Relaxed point defects in La6Cu16Al7 (Fm-3m)

Each is one defect in a periodic cell, named by the atoms that it adds and removes. Nearby atoms may have rearranged, and its site needn't be the most stable one. Unless it was free, the lattice is the bulk crystal's, which may come from another functional.

One interstitial H atom (Al14Cu32HLa12), relaxed in r2SCAN with the lattice free:
59
Lattice="-6.3317 0 6.3317 6.3317 0 6.3317 0 12.662 0" pbc="T T T"
La 0.002 0.022 2.741
Al 0.002 3.186 3.134
Al 0.002 9.521 3.134
La 0.002 6.353 3.534
Cu -2.239 4.11 4.062
Cu 2.244 4.11 4.062
Cu -2.239 8.596 4.062
Cu 2.244 8.596 4.062
Cu -1.596 1.621 4.705
Cu 1.601 1.621 4.705
Cu -1.596 11.085 4.705
Cu 1.601 11.085 4.705
La -3.56 0.022 6.303
Al 0.002 0.022 6.303
La 3.564 0.022 6.303
Al -3.166 3.186 6.303
Al 3.171 3.186 6.303
La 0.002 3.595 6.303
La -2.767 6.353 6.303
La 2.772 6.353 6.303
La 0.002 9.112 6.303
Al -3.166 9.521 6.303
Al 3.171 9.521 6.303
Cu -1.596 1.621 7.901
Cu 1.601 1.621 7.901
Cu -4.734 4.751 7.898
Cu 4.739 4.751 7.898
Cu -4.734 7.956 7.898
Cu 4.739 7.956 7.898
Cu -1.596 11.085 7.901
Cu 1.601 11.085 7.901
Cu -4.09 2.257 8.543
Cu 4.095 2.257 8.543
Cu -2.239 4.11 8.545
Cu 2.244 4.11 8.545
Cu -2.239 8.596 8.545
Cu 2.244 8.596 8.545
Cu -4.09 10.45 8.543
Cu 4.095 10.45 8.543
La 0.002 6.353 9.073
Al -3.163 0.022 9.469
Al 3.168 0.022 9.469
Al 0.002 3.186 9.472
Al -3.163 6.353 9.469
Al 3.168 6.353 9.469
Al 0.002 9.521 9.472
La 0.002 0.022 9.865
Cu -2.237 2.257 10.396
Cu 2.242 2.257 10.396
Cu -2.237 10.45 10.396
Cu 2.242 10.45 10.396
Cu -1.593 4.751 11.04
Cu 1.598 4.751 11.04
Cu -1.593 7.956 11.04
Cu 1.598 7.956 11.04
H 0.002 0.022 12.635
La 0.002 2.782 12.635
Al 0.002 6.353 12.635
La 0.002 9.925 12.635
